Relaxed structures from a DFT study of an interstitial O2 molecule in amorphous In-Ga oxide (In:Ga = 2:1)

They can include metastable forms and reference structures, such as a clean host or a free molecule. Learned potentials proposed many of the starting structures, and made any amorphous part.

A periodic cell (Ga24In48O110, charge -2), relaxed in HSE06:
182
Lattice="13.2815 0 0 0 13.2815 0 0 0 13.2815" pbc="T T T"
O 10.05 8.452 0.032
Ga 6.991 12.097 0.113
O 5.634 3.785 0.162
O 8.415 4.843 0.202
In 10.007 6.252 0.205
In 8.693 1.457 0.35
Ga 1.79 2.004 0.314
O 8.749 12.651 0.34
O 3.129 0.771 0.429
In 12.118 0.527 0.49
In 4.921 1.861 0.583
Ga 12.516 3.987 0.578
In 2.84 5.283 0.561
O 7.012 7.623 0.591
In 3.396 12.077 0.573
O 0.033 2.262 0.826
O 4.437 6.653 0.808
O 2.137 10.431 0.77
In 3.232 8.616 0.914
O 5.407 12.037 1.027
O 12.055 6.74 1.084
O 10.569 1.782 1.275
O 2.851 3.251 1.268
Ga 7.06 4.249 1.282
In 8.462 8.761 1.504
In 11.737 8.726 1.673
O 7.584 10.691 1.742
O 11.41 12.305 1.67
O 7.653 2.547 1.79
O 4.897 9.143 1.933
O 9.588 6.847 2.211
In 9.391 11.777 2.186
O 11.917 4.255 2.277
In 5.68 7.246 2.426
O 13.015 10.177 2.438
O 4.973 1.461 2.638
O 6.734 5.419 2.647
O 2.529 5.454 2.614
O 10.044 9.661 2.598
O 2.164 8.39 2.737
In 5.588 10.879 2.755
O 3.366 11.74 2.855
In 10.739 2.734 3.09
In 1.707 10.451 3.061
In 6.909 1.173 3.239
Ga 2.803 3.592 3.174
Ga 12.158 11.621 3.219
O 8.68 0.156 3.261
In 11.366 5.939 3.312
O 2.335 1.645 3.549
O 7.235 8.179 3.544
Ga 2.697 6.931 3.682
In 8.327 6.282 3.778
O 11.95 7.859 3.76
O 9.673 4.562 3.873
In 3.74 0.187 3.973
O 0.396 12.252 4.006
O 6.007 12.622 4.011
O 12.377 1.836 4.148
O 10.523 11.624 4.15
O 4.48 6.999 4.178
O 1.3 3.774 4.324
O 4.25 3.946 4.337
Ga 0.88 1.962 4.565
In 10.433 9.322 4.725
O 6.964 2.509 4.825
O 5.374 10.195 4.799
O 9.982 2.096 5.011
O 1.519 6.75 5.121
Ga 6.776 8.995 5.147
In 9.621 13.259 5.098
O 9.354 7.5 5.248
O 1.744 9.934 5.232
Ga 5.202 2.699 5.285
O 12.303 5.331 5.27
In 0.135 8.295 5.287
O 12.41 10.069 5.307
In 8.582 3.651 5.474
Ga 0.829 5.046 5.506
O 7.255 5.439 5.508
In 5.133 5.588 5.524
O 7.86 10.503 5.544
Ga 0.479 11.368 5.631
Ga 6.47 11.771 5.562
O 4.596 1.06 5.683
O 2.395 12.493 5.817
Ga 11.812 1.806 5.936
In 3.461 10.779 6.345
O 0.502 1.606 6.369
O 11.169 0.187 6.493
O 8.105 12.819 6.538
O 6.693 8.086 6.733
O 5.138 3.744 6.847
Ga 11.438 5.823 6.82
O 11.984 7.63 6.777
O 10.157 9.973 6.761
O 9.773 5.026 6.934
In 8.299 6.699 6.989
O 5.282 11.807 6.98
O 3.771 6.083 7.064
O 11.69 3.164 7.222
O 1.307 4.451 7.166
O 4.135 9.047 7.152
Ga 8.764 11.056 7.229
O 0.057 11.8 7.426
O 8.419 2.801 7.469
In 1.556 0.113 7.619
In 4.853 0.432 7.707
Ga 3.101 7.674 7.722
Ga 10.937 8.765 7.841
In 3.276 4.167 7.932
O 1.389 8.326 7.987
O 3.089 1.473 8.1
Ga 10.057 3.398 8.093
In 5.854 9.43 8.292
In 8.456 0.693 8.374
In 0.173 3.056 8.381
O 9.609 7.607 8.424
O 2.559 11.424 8.407
O 6.428 1.493 8.54
In 6.59 3.601 8.484
O 7.212 5.619 8.514
O 7.557 10.543 8.509
In 11.615 12.966 8.476
O 12.121 5.667 8.559
O 9.715 12.055 8.637
O 10.348 1.498 8.948
In 0.76 10.369 8.933
O 0.021 0.956 9.061
In 13.251 7.285 9.129
O 12.216 9.165 9.121
O 2.027 3.379 9.438
O 3.77 7.399 9.442
O 4.737 4.39 9.465
In 5.55 6.357 9.534
O 4.631 0.002 9.832
O 9.854 4.003 9.822
O 4.76 10.377 9.783
O 6.584 8.164 9.879
Ga 3.485 11.801 10.07
In 8.544 7.773 10.184
O 12.707 11.803 10.155
O 7.903 0 10.286
In 3.023 1.588 10.271
O 12.618 3.65 10.336
In 8.321 11.296 10.303
O 2.015 13.029 10.422
In 11.263 5.361 10.526
O 1.162 6.418 10.613
O 6.779 3.31 10.653
O 9.409 9.591 10.683
In 6.251 1.124 10.818
In 10.917 2.306 10.822
O 1.505 9.673 10.816
Ga 0.401 0.352 11.115
O 11.966 7.245 11.088
In 2.668 7.928 11.054
In 1.338 4.277 11.165
O 9.309 6.223 11.301
O 12.145 11.136 11.307
O 4.532 2.22 11.543
Ga 5.036 4.076 11.529
In 8.359 4.287 11.495
O 5.969 5.834 11.538
Ga 5.213 10.212 11.539
In 11.201 9.181 11.562
O 11.966 0.834 11.703
O 1.466 2.097 11.747
O 9.191 2.394 11.911
O 3.294 4.768 11.899
O 6.871 10.936 11.914
O 3.806 11.371 11.921
O 4.549 8.572 12.168
In 0.689 10.713 12.525
O 11.26 4.65 12.622
In 0.039 6.963 12.72
Ga 5.67 7.148 12.761
O 6.564 0.749 12.91
O 0.588 12.764 12.887
O 2.057 7.4 13.007
O 12.751 9.097 13.018
O 0.713 4.911 13.129

A periodic cell (Ga24In48O108), relaxed in r2SCAN:
180
Lattice="13.2815 0 0 0 13.2815 0 0 0 13.2815" pbc="T T T"
O 0.816 4.977 0.006
In 3.42 12.21 0.037
O 10.173 8.42 0.12
Ga 6.937 12.097 0.077
O 5.65 3.787 0.171
O 8.406 4.723 0.205
O 7.485 7.535 0.185
In 8.736 1.508 0.343
In 9.722 6.309 0.284
O 8.757 12.699 0.259
Ga 1.853 2.122 0.443
In 12.154 0.591 0.475
In 4.926 1.867 0.618
In 2.975 5.341 0.617
O 3.067 0.757 0.711
Ga 12.589 4.053 0.741
O 4.654 6.636 0.804
In 3.506 8.686 0.775
O 2.348 10.539 0.81
O 0.073 2.297 0.926
O 5.269 12.01 0.956
O 10.629 1.906 1.264
O 3.007 3.306 1.338
Ga 7.053 4.19 1.312
In 8.339 8.876 1.475
O 7.557 10.828 1.615
O 12.669 7.115 1.69
In 11.662 8.91 1.676
O 7.689 2.512 1.835
O 5.249 9.083 1.76
O 11.428 12.448 1.767
In 9.421 11.85 2.085
O 12.057 4.365 2.449
O 9.899 6.848 2.354
O 13.037 10.258 2.414
O 6.82 5.432 2.627
In 5.632 7.174 2.58
O 2.485 8.427 2.612
O 9.927 9.782 2.581
O 5.109 1.449 2.659
O 2.674 5.514 2.667
In 5.628 10.874 2.705
In 1.766 10.375 2.921
In 10.81 2.817 3.153
Ga 2.908 3.657 3.227
Ga 12.289 11.744 3.215
O 8.876 0.114 3.34
In 7.061 1.13 3.295
O 7.363 8.124 3.345
In 11.73 6.211 3.383
O 2.409 1.675 3.525
O 3.585 11.454 3.514
Ga 2.693 7.013 3.723
In 8.455 6.213 3.759
In 3.854 0.233 3.85
O 9.65 4.473 3.941
O 0.57 12.237 4.002
O 6.195 12.572 3.97
O 12.429 1.815 4.156
O 1.372 3.824 4.332
O 4.483 7.046 4.302
O 11.967 8.252 4.293
O 4.371 3.942 4.356
O 10.85 11.503 4.358
Ga 0.939 2.003 4.516
O 5.75 10.053 4.724
In 10.266 9.433 4.773
O 7.014 2.408 4.921
O 1.768 9.831 5.014
O 10.088 2.038 5.145
O 1.502 6.837 5.128
Ga 7.207 8.827 5.12
In 9.857 13.19 5.162
Ga 5.245 2.651 5.334
O 12.357 5.394 5.312
O 9.012 7.732 5.299
In 8.612 3.592 5.526
Ga 0.908 5.105 5.526
O 7.307 5.429 5.527
O 8.188 10.446 5.466
Ga 6.742 11.717 5.495
In 5.184 5.585 5.6
In 3.806 10.641 5.62
Ga 0.94 11.456 5.621
O 4.575 1.01 5.671
In 0.237 8.481 5.823
Ga 11.926 1.799 5.994
O 2.477 12.416 6.008
O 0.605 1.606 6.31
O 8.229 12.76 6.512
O 11.432 0.109 6.581
O 6.666 8.06 6.733
O 5.404 11.699 6.818
O 5.171 3.723 6.874
Ga 11.528 5.733 6.925
O 10.379 9.999 6.857
O 13.227 10.553 6.86
O 9.81 5.063 6.983
O 4.011 9.135 6.99
O 3.809 6.06 7.118
In 8.272 6.65 7.089
O 11.987 7.573 7.069
O 1.321 4.481 7.188
O 11.726 3.183 7.261
Ga 8.917 11.041 7.284
O 8.432 2.826 7.543
In 1.656 0.32 7.637
Ga 3.108 7.694 7.625
In 4.868 0.302 7.679
O 1.326 8.206 7.837
In 3.276 4.095 7.961
Ga 10.874 8.727 8.034
Ga 10.077 3.432 8.145
In 5.812 9.535 8.066
O 3.229 1.596 8.154
In 8.444 0.705 8.378
O 6.42 1.426 8.492
In 6.562 3.569 8.51
O 9.503 7.624 8.543
O 7.636 10.475 8.465
In 0.111 3.274 8.553
O 7.205 5.618 8.611
O 2.23 11.706 8.593
In 11.604 13.045 8.631
O 12.219 5.471 8.659
O 9.718 12.087 8.694
In 0.635 10.35 8.887
O 0.141 1.017 9.045
O 10.362 1.525 8.971
In -0.001 7.206 9.171
O 3.834 7.59 9.346
O 12.115 9.065 9.385
O 1.996 3.407 9.501
O 4.727 4.411 9.507
In 5.512 6.412 9.526
O 4.769 10.464 9.566
O 4.587 13.256 9.834
O 9.881 4.048 9.873
O 12.742 11.824 9.939
O 6.481 8.33 9.974
Ga 3.427 11.784 10.033
O 7.92 0.025 10.312
In 8.423 7.828 10.313
In 8.309 11.305 10.302
In 2.952 1.624 10.365
O 1.347 6.303 10.439
O 6.769 3.224 10.638
O 12.604 3.638 10.591
In 11.293 5.341 10.728
O 1.451 9.511 10.723
In 6.216 1.085 10.81
O 9.437 9.616 10.776
In 10.924 2.283 10.867
O 2.136 13.054 10.928
In 2.71 7.788 11.032
Ga 0.269 13.192 10.996
O 12.192 7.138 11.23
Ga 5.337 9.969 11.234
In 1.44 4.35 11.282
O 9.343 6.275 11.348
In 8.283 4.351 11.432
Ga 5.066 4.069 11.522
O 6.169 5.768 11.481
In 11.224 8.993 11.514
O 4.529 2.211 11.608
O 11.988 0.756 11.666
O 3.753 11.001 11.743
O 6.825 10.928 11.844
O 1.674 2.363 11.938
O 9.207 2.476 11.922
O 3.43 4.982 11.914
O 4.673 8.433 12.104
In 0.925 10.518 12.499
Ga 5.881 7.073 12.746
O 0.364 12.463 12.822
O 6.524 0.716 12.919
O 11.385 5.02 12.929
In 0.053 6.973 13.03
O 2.098 7.514 13.02
O 12.7 9.213 12.96
